Relaxed structures from a DFT study of the reaction PH2* → PH* + H* (decomposition of an adsorbed fragment; the group's H moves to a surface Si atom that is three or more bonds from its site, and its P atom bonds to a surface Si atom that is two bonds from its site) at the two atoms of one dimer (Si-PH2 and Si-H) on otherwise clean Si(001)-2×1, with one C atom just under the site

They can include metastable forms and reference structures, such as a clean host or a free molecule. Learned potentials proposed many of the starting structures, and made any amorphous part.

A slab (CH35PSi111), relaxed in r2SCAN+rVV10 with the first 64 atoms held:
148
Lattice="15.3748 0 0 0 15.3748 0 0 0 25" pbc="T T F"
H 1.922 0.789 6
H 5.766 0.789 6
H 9.609 0.789 6
H 13.453 0.789 6
H 1.922 3.055 6
H 5.766 3.055 6
H 9.609 3.055 6
H 13.453 3.055 6
H 1.922 4.633 6
H 5.766 4.633 6
H 9.609 4.633 6
H 13.453 4.633 6
H 1.922 6.899 6
H 5.766 6.899 6
H 9.609 6.899 6
H 13.453 6.899 6
H 1.922 8.476 6
H 5.766 8.476 6
H 9.609 8.476 6
H 13.453 8.476 6
H 1.922 10.742 6
H 5.766 10.742 6
H 9.609 10.742 6
H 13.453 10.742 6
H 1.922 12.32 6
H 5.766 12.32 6
H 9.609 12.32 6
H 13.453 12.32 6
H 1.922 14.586 6
H 5.766 14.586 6
H 9.609 14.586 6
H 13.453 14.586 6
Si 1.922 1.922 6.968
Si 5.766 1.922 6.968
Si 9.609 1.922 6.968
Si 13.453 1.922 6.968
Si 1.922 5.766 6.968
Si 5.766 5.766 6.968
Si 9.609 5.766 6.968
Si 13.453 5.766 6.968
Si 1.922 9.609 6.968
Si 5.766 9.609 6.968
Si 9.609 9.609 6.968
Si 13.453 9.609 6.968
Si 1.922 13.453 6.968
Si 5.766 13.453 6.968
Si 9.609 13.453 6.968
Si 13.453 13.453 6.968
Si 0 1.922 8.327
Si 3.844 1.922 8.327
Si 7.687 1.922 8.327
Si 11.531 1.922 8.327
Si 0 5.766 8.327
Si 3.844 5.766 8.327
Si 7.687 5.766 8.327
Si 11.531 5.766 8.327
Si 0 9.609 8.327
Si 3.844 9.609 8.327
Si 7.687 9.609 8.327
Si 11.531 9.609 8.327
Si 0 13.453 8.327
Si 3.844 13.453 8.327
Si 7.687 13.453 8.327
Si 11.531 13.453 8.327
Si 11.57 0.002 9.698
Si 15.328 0.003 9.697
Si 7.651 3.838 9.671
Si 15.334 3.845 9.682
Si 3.889 3.858 9.698
Si 11.563 3.85 9.689
Si 3.927 7.675 9.686
Si 7.657 7.699 9.65
Si 11.589 7.677 9.687
Si 15.372 7.684 9.692
Si 3.854 11.533 9.682
Si 7.626 11.532 9.682
Si 11.54 11.532 9.693
Si 15.303 11.532 9.684
Si 3.885 15.369 9.672
Si 7.661 15.37 9.677
Si 1.932 0.002 10.934
Si 1.916 3.859 10.948
Si 1.979 7.683 10.947
Si 9.6 7.706 10.904
Si 1.884 11.534 10.938
Si 9.592 3.865 10.951
Si 9.572 11.535 10.958
Si 9.606 15.367 10.962
Si 13.449 3.835 11.133
Si 5.798 3.868 11.148
Si 5.828 7.667 11.143
Si 13.485 7.683 11.138
Si 5.733 11.532 11.128
Si 5.774 15.349 11.11
Si 13.448 0.016 11.178
Si 13.417 11.531 11.152
Si 9.518 5.809 12.249
Si 9.563 9.599 12.241
Si 1.91 1.925 12.257
Si 9.609 1.932 12.267
Si 2.04 5.771 12.296
Si 1.924 9.612 12.263
Si 9.579 13.449 12.302
Si 1.906 13.457 12.263
Si 5.718 1.902 12.475
Si 13.48 5.755 12.525
Si 5.758 9.606 12.511
Si 5.751 13.445 12.547
Si 13.406 1.952 12.598
Si 6.118 5.768 12.587
Si 13.451 9.597 12.553
Si 13.431 13.451 12.573
C 7.924 5.782 13.461
Si 7.705 1.997 13.729
Si 11.395 5.735 13.699
Si 7.772 9.519 13.741
Si 3.731 1.809 13.771
Si 0.104 2.037 13.803
Si 11.336 1.984 13.848
Si 0.16 5.654 13.794
Si 3.953 5.869 13.816
Si 3.752 9.509 13.785
Si 11.384 9.542 13.757
Si 0.115 9.702 13.805
Si 0.098 13.346 13.811
Si 7.758 13.306 13.836
Si 3.724 13.566 13.791
Si 11.395 13.556 13.834
Si 8.619 4.136 14.181
Si 0.993 0.004 14.53
Si 2.949 3.874 14.517
Si 1.032 7.676 14.53
Si 2.861 11.53 14.532
Si 10.465 11.53 14.536
Si 8.27 7.335 14.625
Si 8.66 15.369 14.559
Si 10.666 7.599 14.905
Si 10.739 3.949 15.082
Si 10.865 0.061 15.18
Si 0.718 3.849 15.242
Si 3.271 7.684 15.232
Si 8.254 11.393 15.201
Si 3.221 0.007 15.255
Si 0.638 11.523 15.255
H 6.031 7.171 16.267
H 11.032 7.607 16.352
P 7.354 6.767 16.619
H 7.659 7.997 17.262

A slab (CH35PSi111), relaxed in r2SCAN+rVV10 with the first 64 atoms held:
148
Lattice="15.3748 0 0 0 15.3748 0 0 0 25" pbc="T T F"
H 1.922 0.789 6
H 5.766 0.789 6
H 9.609 0.789 6
H 13.453 0.789 6
H 1.922 3.055 6
H 5.766 3.055 6
H 9.609 3.055 6
H 13.453 3.055 6
H 1.922 4.633 6
H 5.766 4.633 6
H 9.609 4.633 6
H 13.453 4.633 6
H 1.922 6.899 6
H 5.766 6.899 6
H 9.609 6.899 6
H 13.453 6.899 6
H 1.922 8.476 6
H 5.766 8.476 6
H 9.609 8.476 6
H 13.453 8.476 6
H 1.922 10.742 6
H 5.766 10.742 6
H 9.609 10.742 6
H 13.453 10.742 6
H 1.922 12.32 6
H 5.766 12.32 6
H 9.609 12.32 6
H 13.453 12.32 6
H 1.922 14.586 6
H 5.766 14.586 6
H 9.609 14.586 6
H 13.453 14.586 6
Si 1.922 1.922 6.968
Si 5.766 1.922 6.968
Si 9.609 1.922 6.968
Si 13.453 1.922 6.968
Si 1.922 5.766 6.968
Si 5.766 5.766 6.968
Si 9.609 5.766 6.968
Si 13.453 5.766 6.968
Si 1.922 9.609 6.968
Si 5.766 9.609 6.968
Si 9.609 9.609 6.968
Si 13.453 9.609 6.968
Si 1.922 13.453 6.968
Si 5.766 13.453 6.968
Si 9.609 13.453 6.968
Si 13.453 13.453 6.968
Si 0 1.922 8.327
Si 3.844 1.922 8.327
Si 7.687 1.922 8.327
Si 11.531 1.922 8.327
Si 0 5.766 8.327
Si 3.844 5.766 8.327
Si 7.687 5.766 8.327
Si 11.531 5.766 8.327
Si 0 9.609 8.327
Si 3.844 9.609 8.327
Si 7.687 9.609 8.327
Si 11.531 9.609 8.327
Si 0 13.453 8.327
Si 3.844 13.453 8.327
Si 7.687 13.453 8.327
Si 11.531 13.453 8.327
Si 7.66 7.698 9.648
Si 3.883 0 9.676
Si 7.646 0.001 9.68
Si 11.544 0.006 9.713
Si 15.325 0 9.697
Si 7.651 3.83 9.66
Si 11.581 3.847 9.669
Si 15.351 3.845 9.672
Si 3.896 3.852 9.694
Si 3.916 7.678 9.678
Si 11.587 7.687 9.688
Si 15.368 7.688 9.693
Si 3.864 11.533 9.692
Si 7.642 11.531 9.695
Si 11.541 11.523 9.701
Si 15.303 11.529 9.686
Si 1.928 0.001 10.937
Si 9.611 3.84 10.9
Si 1.926 3.857 10.944
Si 1.974 7.684 10.946
Si 9.6 7.695 10.909
Si 1.885 11.535 10.939
Si 9.57 0.021 10.991
Si 9.584 11.515 10.992
Si 5.766 -0.001 11.124
Si 5.8 3.848 11.141
Si 13.467 3.84 11.107
Si 5.817 7.674 11.118
Si 13.481 7.698 11.141
Si 5.753 11.54 11.148
Si 13.436 0.003 11.173
Si 13.421 11.515 11.161
Si 9.495 5.762 12.179
Si 1.917 1.927 12.256
Si 9.538 1.974 12.292
Si 2.049 5.769 12.289
Si 1.909 9.612 12.263
Si 9.569 9.567 12.302
Si 1.9 13.456 12.268
Si 9.57 13.456 12.304
Si 5.755 1.915 12.529
Si 6.127 5.767 12.523
Si 13.51 5.755 12.499
Si 5.739 9.594 12.516
Si 13.446 1.955 12.558
Si 13.414 9.592 12.594
Si 13.424 13.44 12.575
Si 5.746 13.47 12.553
C 7.942 5.753 13.305
Si 11.408 5.762 13.617
Si 3.735 1.815 13.774
Si 0.115 2.049 13.802
Si 7.735 2.045 13.826
Si 11.383 2.023 13.782
Si 0.175 5.657 13.787
Si 3.974 5.866 13.796
Si 7.706 9.387 13.819
Si 3.733 9.505 13.783
Si 11.34 9.592 13.837
Si 0.103 9.701 13.813
Si 0.089 13.34 13.814
Si 11.384 13.349 13.833
Si 3.717 13.574 13.797
Si 7.757 13.562 13.832
Si 0.975 0.003 14.529
Si 10.486 0.018 14.548
Si 2.952 3.882 14.509
Si 1.041 7.679 14.532
Si 2.858 11.534 14.533
Si 8.243 4.329 14.616
Si 8.295 7.146 14.626
Si 8.612 11.456 14.578
Si 10.634 3.977 14.892
Si 10.681 7.567 14.89
Si 8.28 0.111 15.18
Si 3.283 7.673 15.228
Si 10.823 11.479 15.187
Si 3.199 0.015 15.253
Si 0.719 3.859 15.252
Si 0.636 11.522 15.261
H 6.252 5.778 15.872
H 11.015 4.024 16.333
H 11.032 7.468 16.338
P 7.6 5.754 16.356

A slab (CH35PSi111), relaxed in r2SCAN+rVV10 with the first 64 atoms held:
148
Lattice="15.3748 0 0 0 15.3748 0 0 0 25" pbc="T T F"
H 1.922 0.789 6
H 5.766 0.789 6
H 9.609 0.789 6
H 13.453 0.789 6
H 1.922 3.055 6
H 5.766 3.055 6
H 9.609 3.055 6
H 13.453 3.055 6
H 1.922 4.633 6
H 5.766 4.633 6
H 9.609 4.633 6
H 13.453 4.633 6
H 1.922 6.899 6
H 5.766 6.899 6
H 9.609 6.899 6
H 13.453 6.899 6
H 1.922 8.476 6
H 5.766 8.476 6
H 9.609 8.476 6
H 13.453 8.476 6
H 1.922 10.742 6
H 5.766 10.742 6
H 9.609 10.742 6
H 13.453 10.742 6
H 1.922 12.32 6
H 5.766 12.32 6
H 9.609 12.32 6
H 13.453 12.32 6
H 1.922 14.586 6
H 5.766 14.586 6
H 9.609 14.586 6
H 13.453 14.586 6
Si 1.922 1.922 6.968
Si 5.766 1.922 6.968
Si 9.609 1.922 6.968
Si 13.453 1.922 6.968
Si 1.922 5.766 6.968
Si 5.766 5.766 6.968
Si 9.609 5.766 6.968
Si 13.453 5.766 6.968
Si 1.922 9.609 6.968
Si 5.766 9.609 6.968
Si 9.609 9.609 6.968
Si 13.453 9.609 6.968
Si 1.922 13.453 6.968
Si 5.766 13.453 6.968
Si 9.609 13.453 6.968
Si 13.453 13.453 6.968
Si 0 1.922 8.327
Si 3.844 1.922 8.327
Si 7.687 1.922 8.327
Si 11.531 1.922 8.327
Si 0 5.766 8.327
Si 3.844 5.766 8.327
Si 7.687 5.766 8.327
Si 11.531 5.766 8.327
Si 0 9.609 8.327
Si 3.844 9.609 8.327
Si 7.687 9.609 8.327
Si 11.531 9.609 8.327
Si 0 13.453 8.327
Si 3.844 13.453 8.327
Si 7.687 13.453 8.327
Si 11.531 13.453 8.327
Si 7.668 7.698 9.649
Si 3.889 0 9.676
Si 7.668 0.002 9.691
Si 11.537 0.007 9.725
Si 15.33 0.001 9.695
Si 7.65 3.832 9.66
Si 11.573 3.847 9.673
Si 15.35 3.844 9.671
Si 3.892 3.853 9.688
Si 0.003 7.688 9.684
Si 3.916 7.68 9.673
Si 11.587 7.685 9.69
Si 3.86 11.532 9.688
Si 7.638 11.531 9.693
Si 11.532 11.523 9.702
Si 15.303 11.529 9.683
Si 1.933 0.002 10.936
Si 9.604 3.836 10.913
Si 1.926 3.858 10.941
Si 1.977 7.685 10.945
Si 9.61 7.703 10.928
Si 1.884 11.535 10.937
Si 9.581 0.012 11.044
Si 9.574 11.51 10.996
Si 13.465 3.836 11.104
Si 5.792 3.855 11.133
Si 5.813 7.685 11.107
Si 13.495 7.699 11.122
Si 5.744 11.534 11.141
Si 13.419 11.516 11.15
Si 5.778 15.368 11.122
Si 13.444 -0.001 11.17
Si 9.467 5.757 12.181
Si 1.921 1.929 12.253
Si 9.546 1.99 12.34
Si 2.049 5.768 12.285
Si 1.911 9.614 12.263
Si 9.543 9.574 12.311
Si 9.571 13.431 12.34
Si 1.904 13.457 12.265
Si 5.737 1.919 12.513
Si 6.103 5.781 12.507
Si 13.535 5.76 12.476
Si 5.743 9.593 12.516
Si 5.741 13.46 12.546
Si 13.474 1.953 12.557
Si 13.432 9.589 12.568
Si 13.44 13.434 12.567
C 7.908 5.78 13.293
Si 11.44 5.787 13.586
Si 3.732 1.815 13.775
Si 11.434 1.982 13.811
Si 0.132 2.052 13.807
Si 7.693 2.111 13.826
Si 0.183 5.655 13.786
Si 3.967 5.87 13.793
Si 7.713 9.431 13.816
Si 3.736 9.504 13.782
Si 11.365 9.569 13.785
Si 0.105 9.704 13.81
Si 0.098 13.339 13.813
Si 7.746 13.418 13.823
Si 11.41 13.354 13.821
Si 3.718 13.567 13.794
Si 0.984 0.001 14.529
Si 2.948 3.883 14.505
Si 1.041 7.683 14.527
Si 2.855 11.529 14.531
Si 8.219 4.376 14.603
Si 8.263 7.189 14.597
Si 10.671 0.004 14.748
Si 10.6 3.97 14.67
Si 8.425 0.084 14.787
Si 10.656 7.569 14.864
Si 8.361 11.411 15.02
Si 10.744 11.451 15.009
Si 3.281 7.674 15.227
Si 3.21 0.01 15.252
Si 0.717 3.863 15.264
Si 0.633 11.522 15.263
H 6.274 5.788 15.912
H 11.01 7.478 16.312
P 7.636 5.79 16.354
H 7.818 11.446 16.408

A slab (CH35PSi111, net moment 2 μB), relaxed in r2SCAN+rVV10 with the first 64 atoms held:
148
Lattice="15.3748 0 0 0 15.3748 0 0 0 25" pbc="T T F"
H 1.922 0.789 6
H 5.766 0.789 6
H 9.609 0.789 6
H 13.453 0.789 6
H 1.922 3.055 6
H 5.766 3.055 6
H 9.609 3.055 6
H 13.453 3.055 6
H 1.922 4.633 6
H 5.766 4.633 6
H 9.609 4.633 6
H 13.453 4.633 6
H 1.922 6.899 6
H 5.766 6.899 6
H 9.609 6.899 6
H 13.453 6.899 6
H 1.922 8.476 6
H 5.766 8.476 6
H 9.609 8.476 6
H 13.453 8.476 6
H 1.922 10.742 6
H 5.766 10.742 6
H 9.609 10.742 6
H 13.453 10.742 6
H 1.922 12.32 6
H 5.766 12.32 6
H 9.609 12.32 6
H 13.453 12.32 6
H 1.922 14.586 6
H 5.766 14.586 6
H 9.609 14.586 6
H 13.453 14.586 6
Si 1.922 1.922 6.968
Si 5.766 1.922 6.968
Si 9.609 1.922 6.968
Si 13.453 1.922 6.968
Si 1.922 5.766 6.968
Si 5.766 5.766 6.968
Si 9.609 5.766 6.968
Si 13.453 5.766 6.968
Si 1.922 9.609 6.968
Si 5.766 9.609 6.968
Si 9.609 9.609 6.968
Si 13.453 9.609 6.968
Si 1.922 13.453 6.968
Si 5.766 13.453 6.968
Si 9.609 13.453 6.968
Si 13.453 13.453 6.968
Si 0 1.922 8.327
Si 3.844 1.922 8.327
Si 7.687 1.922 8.327
Si 11.531 1.922 8.327
Si 0 5.766 8.327
Si 3.844 5.766 8.327
Si 7.687 5.766 8.327
Si 11.531 5.766 8.327
Si 0 9.609 8.327
Si 3.844 9.609 8.327
Si 7.687 9.609 8.327
Si 11.531 9.609 8.327
Si 0 13.453 8.327
Si 3.844 13.453 8.327
Si 7.687 13.453 8.327
Si 11.531 13.453 8.327
Si 3.889 0 9.677
Si 7.663 0 9.69
Si 11.542 0.005 9.719
Si 15.328 0.001 9.696
Si 7.649 3.832 9.658
Si 11.573 3.846 9.674
Si 15.345 3.844 9.673
Si 3.891 3.853 9.692
Si 0 7.686 9.688
Si 3.919 7.679 9.676
Si 7.668 7.7 9.653
Si 11.59 7.686 9.687
Si 3.858 11.532 9.687
Si 7.633 11.531 9.688
Si 11.533 11.524 9.7
Si 15.302 11.529 9.683
Si 1.932 0.003 10.935
Si 9.601 3.835 10.91
Si 1.923 3.858 10.943
Si 1.978 7.683 10.945
Si 9.613 7.7 10.921
Si 1.883 11.535 10.937
Si 9.583 0.012 11.025
Si 9.57 11.517 10.984
Si 13.462 3.837 11.111
Si 5.795 3.855 11.134
Si 5.816 7.68 11.113
Si 13.49 7.691 11.128
Si 5.742 11.535 11.137
Si 5.777 15.371 11.125
Si 13.442 0.007 11.171
Si 13.418 11.517 11.15
Si 9.484 5.761 12.182
Si 1.918 1.927 12.255
Si 9.555 1.98 12.321
Si 2.047 5.769 12.289
Si 1.911 9.613 12.261
Si 9.544 9.578 12.295
Si 9.571 13.436 12.321
Si 1.902 13.457 12.265
Si 5.746 1.922 12.519
Si 6.119 5.775 12.517
Si 13.509 5.756 12.495
Si 5.742 9.596 12.513
Si 5.741 13.459 12.543
Si 13.447 1.955 12.568
Si 13.432 9.588 12.567
Si 13.438 13.439 12.563
C 7.926 5.777 13.301
Si 11.411 5.752 13.616
Si 3.734 1.817 13.772
Si 0.119 2.048 13.803
Si 11.393 2.003 13.809
Si 7.713 2.118 13.822
Si 0.172 5.656 13.786
Si 3.973 5.868 13.794
Si 7.716 9.439 13.808
Si 3.737 9.506 13.78
Si 11.362 9.549 13.784
Si 0.106 9.7 13.808
Si 0.095 13.342 13.811
Si 7.748 13.421 13.817
Si 11.403 13.408 13.815
Si 3.718 13.569 13.794
Si 0.981 0.004 14.53
Si 2.95 3.884 14.507
Si 1.04 7.678 14.529
Si 2.854 11.531 14.53
Si 8.259 4.375 14.623
Si 8.267 7.189 14.61
Si 10.715 0.026 14.838
Si 8.422 0.085 14.846
Si 10.641 3.971 14.866
Si 10.66 7.563 14.87
Si 8.337 11.422 15.021
Si 10.736 11.469 14.968
Si 3.207 0.013 15.249
Si 0.719 3.86 15.25
Si 3.282 7.674 15.224
Si 0.632 11.521 15.257
H 6.254 5.801 15.874
H 11.023 7.501 16.316
P 7.604 5.792 16.353
H 7.825 11.451 16.42

A slab (CH35PSi111), relaxed in r2SCAN+rVV10 with the first 64 atoms held:
148
Lattice="15.3748 0 0 0 15.3748 0 0 0 25" pbc="T T F"
H 1.922 0.789 6
H 5.766 0.789 6
H 9.609 0.789 6
H 13.453 0.789 6
H 1.922 3.055 6
H 5.766 3.055 6
H 9.609 3.055 6
H 13.453 3.055 6
H 1.922 4.633 6
H 5.766 4.633 6
H 9.609 4.633 6
H 13.453 4.633 6
H 1.922 6.899 6
H 5.766 6.899 6
H 9.609 6.899 6
H 13.453 6.899 6
H 1.922 8.476 6
H 5.766 8.476 6
H 9.609 8.476 6
H 13.453 8.476 6
H 1.922 10.742 6
H 5.766 10.742 6
H 9.609 10.742 6
H 13.453 10.742 6
H 1.922 12.32 6
H 5.766 12.32 6
H 9.609 12.32 6
H 13.453 12.32 6
H 1.922 14.586 6
H 5.766 14.586 6
H 9.609 14.586 6
H 13.453 14.586 6
Si 1.922 1.922 6.968
Si 5.766 1.922 6.968
Si 9.609 1.922 6.968
Si 13.453 1.922 6.968
Si 1.922 5.766 6.968
Si 5.766 5.766 6.968
Si 9.609 5.766 6.968
Si 13.453 5.766 6.968
Si 1.922 9.609 6.968
Si 5.766 9.609 6.968
Si 9.609 9.609 6.968
Si 13.453 9.609 6.968
Si 1.922 13.453 6.968
Si 5.766 13.453 6.968
Si 9.609 13.453 6.968
Si 13.453 13.453 6.968
Si 0 1.922 8.327
Si 3.844 1.922 8.327
Si 7.687 1.922 8.327
Si 11.531 1.922 8.327
Si 0 5.766 8.327
Si 3.844 5.766 8.327
Si 7.687 5.766 8.327
Si 11.531 5.766 8.327
Si 0 9.609 8.327
Si 3.844 9.609 8.327
Si 7.687 9.609 8.327
Si 11.531 9.609 8.327
Si 0 13.453 8.327
Si 3.844 13.453 8.327
Si 7.687 13.453 8.327
Si 11.531 13.453 8.327
Si 7.662 0 9.686
Si 11.56 0.008 9.708
Si 15.33 0.002 9.696
Si 7.639 3.833 9.655
Si 11.565 3.844 9.679
Si 15.336 3.843 9.679
Si 3.885 3.854 9.692
Si 0.008 7.686 9.687
Si 3.927 7.68 9.681
Si 7.672 7.701 9.653
Si 11.603 7.684 9.678
Si 3.855 11.531 9.687
Si 7.625 11.529 9.688
Si 11.524 11.524 9.705
Si 15.296 11.531 9.687
Si 3.893 15.373 9.68
Si 1.934 0.003 10.935
Si 9.585 3.834 10.909
Si 1.917 3.858 10.944
Si 1.984 7.684 10.946
Si 9.627 7.689 10.901
Si 1.88 11.535 10.937
Si 9.598 0.015 10.991
Si 9.556 11.509 10.991
Si 13.451 3.831 11.124
Si 5.79 3.857 11.133
Si 5.827 7.683 11.126
Si 13.497 7.689 11.125
Si 5.736 11.532 11.14
Si 5.783 15.365 11.131
Si 13.447 0.014 11.174
Si 13.408 11.527 11.159
Si 9.495 5.766 12.179
Si 1.912 1.927 12.256
Si 9.569 1.962 12.303
Si 2.049 5.769 12.29
Si 1.916 9.614 12.262
Si 9.536 9.555 12.292
Si 9.57 13.449 12.303
Si 1.9 13.458 12.264
Si 5.74 1.922 12.513
Si 6.127 5.772 12.522
Si 13.51 5.758 12.499
Si 5.754 9.603 12.53
Si 13.414 1.949 12.591
Si 13.445 9.587 12.562
Si 5.746 13.451 12.553
Si 13.423 13.453 12.576
C 7.941 5.778 13.306
Si 11.408 5.761 13.618
Si 3.73 1.817 13.772
Si 11.341 1.94 13.837
Si 0.108 2.047 13.802
Si 7.705 2.137 13.819
Si 0.174 5.658 13.788
Si 3.975 5.868 13.797
Si 3.739 9.51 13.786
Si 7.736 9.481 13.828
Si 11.381 9.512 13.784
Si 0.113 9.702 13.811
Si 0.091 13.347 13.811
Si 7.758 13.348 13.833
Si 3.716 13.568 13.795
Si 11.382 13.552 13.835
Si 0.983 0.008 14.53
Si 2.951 3.884 14.51
Si 1.046 7.678 14.531
Si 2.845 11.532 14.532
Si 10.475 11.513 14.549
Si 8.619 0.074 14.581
Si 8.289 4.382 14.625
Si 8.249 7.201 14.618
Si 10.673 3.961 14.893
Si 10.64 7.552 14.89
Si 10.831 0.052 15.191
Si 0.719 3.858 15.247
Si 3.286 7.676 15.228
Si 8.271 11.419 15.185
Si 3.21 0.013 15.252
Si 0.622 11.527 15.264
H 6.252 5.773 15.871
H 11.022 4.061 16.341
H 11.021 7.506 16.331
P 7.6 5.777 16.357

A slab (CH35PSi111), relaxed in r2SCAN+rVV10 with the first 64 atoms held:
148
Lattice="15.3748 0 0 0 15.3748 0 0 0 25" pbc="T T F"
H 1.922 0.789 6
H 5.766 0.789 6
H 9.609 0.789 6
H 13.453 0.789 6
H 1.922 3.055 6
H 5.766 3.055 6
H 9.609 3.055 6
H 13.453 3.055 6
H 1.922 4.633 6
H 5.766 4.633 6
H 9.609 4.633 6
H 13.453 4.633 6
H 1.922 6.899 6
H 5.766 6.899 6
H 9.609 6.899 6
H 13.453 6.899 6
H 1.922 8.476 6
H 5.766 8.476 6
H 9.609 8.476 6
H 13.453 8.476 6
H 1.922 10.742 6
H 5.766 10.742 6
H 9.609 10.742 6
H 13.453 10.742 6
H 1.922 12.32 6
H 5.766 12.32 6
H 9.609 12.32 6
H 13.453 12.32 6
H 1.922 14.586 6
H 5.766 14.586 6
H 9.609 14.586 6
H 13.453 14.586 6
Si 1.922 1.922 6.968
Si 5.766 1.922 6.968
Si 9.609 1.922 6.968
Si 13.453 1.922 6.968
Si 1.922 5.766 6.968
Si 5.766 5.766 6.968
Si 9.609 5.766 6.968
Si 13.453 5.766 6.968
Si 1.922 9.609 6.968
Si 5.766 9.609 6.968
Si 9.609 9.609 6.968
Si 13.453 9.609 6.968
Si 1.922 13.453 6.968
Si 5.766 13.453 6.968
Si 9.609 13.453 6.968
Si 13.453 13.453 6.968
Si 0 1.922 8.327
Si 3.844 1.922 8.327
Si 7.687 1.922 8.327
Si 11.531 1.922 8.327
Si 0 5.766 8.327
Si 3.844 5.766 8.327
Si 7.687 5.766 8.327
Si 11.531 5.766 8.327
Si 0 9.609 8.327
Si 3.844 9.609 8.327
Si 7.687 9.609 8.327
Si 11.531 9.609 8.327
Si 0 13.453 8.327
Si 3.844 13.453 8.327
Si 7.687 13.453 8.327
Si 11.531 13.453 8.327
Si 7.668 7.698 9.649
Si 3.89 0 9.674
Si 7.672 0.002 9.695
Si 11.543 0.007 9.726
Si 15.332 0.001 9.692
Si 7.644 3.833 9.657
Si 11.569 3.845 9.677
Si 15.345 3.842 9.674
Si 3.888 3.853 9.689
Si 0.007 7.687 9.681
Si 3.918 7.68 9.673
Si 11.588 7.686 9.688
Si 3.858 11.531 9.686
Si 7.637 11.53 9.692
Si 11.531 11.523 9.704
Si 15.301 11.53 9.684
Si 1.934 0 10.934
Si 9.594 3.841 10.912
Si 1.922 3.857 10.944
Si 1.979 7.685 10.944
Si 9.611 7.703 10.926
Si 1.884 11.536 10.937
Si 9.571 11.503 10.998
Si 9.59 0.008 11.05
Si 13.459 3.829 11.111
Si 5.789 3.858 11.13
Si 5.815 7.685 11.108
Si 13.5 7.697 11.116
Si 5.742 11.531 11.136
Si 5.779 15.369 11.117
Si 13.451 0 11.169
Si 13.417 11.521 11.154
Si 9.475 5.763 12.179
Si 1.919 1.926 12.252
Si 9.552 1.996 12.336
Si 2.052 5.77 12.285
Si 1.914 9.614 12.26
Si 9.544 9.57 12.314
Si 9.585 13.417 12.337
Si 1.905 13.457 12.265
Si 5.736 1.919 12.506
Si 6.108 5.783 12.508
Si 13.541 5.761 12.47
Si 5.746 9.593 12.517
Si 5.738 13.46 12.533
Si 13.455 1.944 12.567
Si 13.443 9.586 12.559
Si 13.435 13.441 12.571
C 7.915 5.788 13.288
Si 11.451 5.791 13.58
Si 3.732 1.815 13.771
Si 11.407 1.91 13.819
Si 0.124 2.042 13.803
Si 7.684 2.132 13.829
Si 0.184 5.657 13.786
Si 3.97 5.872 13.794
Si 7.715 9.424 13.82
Si 3.738 9.507 13.779
Si 11.382 9.556 13.775
Si 0.111 9.703 13.808
Si 0.097 13.338 13.811
Si 7.74 13.399 13.809
Si 11.404 13.446 13.829
Si 3.721 13.569 13.792
Si 8.608 0.086 14.533
Si 2.953 3.883 14.505
Si 1.045 7.681 14.527
Si 2.857 11.532 14.53
Si 0.988 15.373 14.528
Si 10.617 3.946 14.613
Si 8.249 4.384 14.588
Si 8.27 7.188 14.597
Si 10.662 7.565 14.866
Si 10.743 11.479 14.897
Si 8.381 11.405 15.007
Si 10.821 0.011 15.08
Si 0.722 3.857 15.249
Si 3.285 7.677 15.227
Si 3.214 0.011 15.252
Si 0.634 11.522 15.263
H 6.292 5.768 15.911
H 11.019 7.478 16.313
P 7.655 5.776 16.35
H 7.86 11.461 16.402
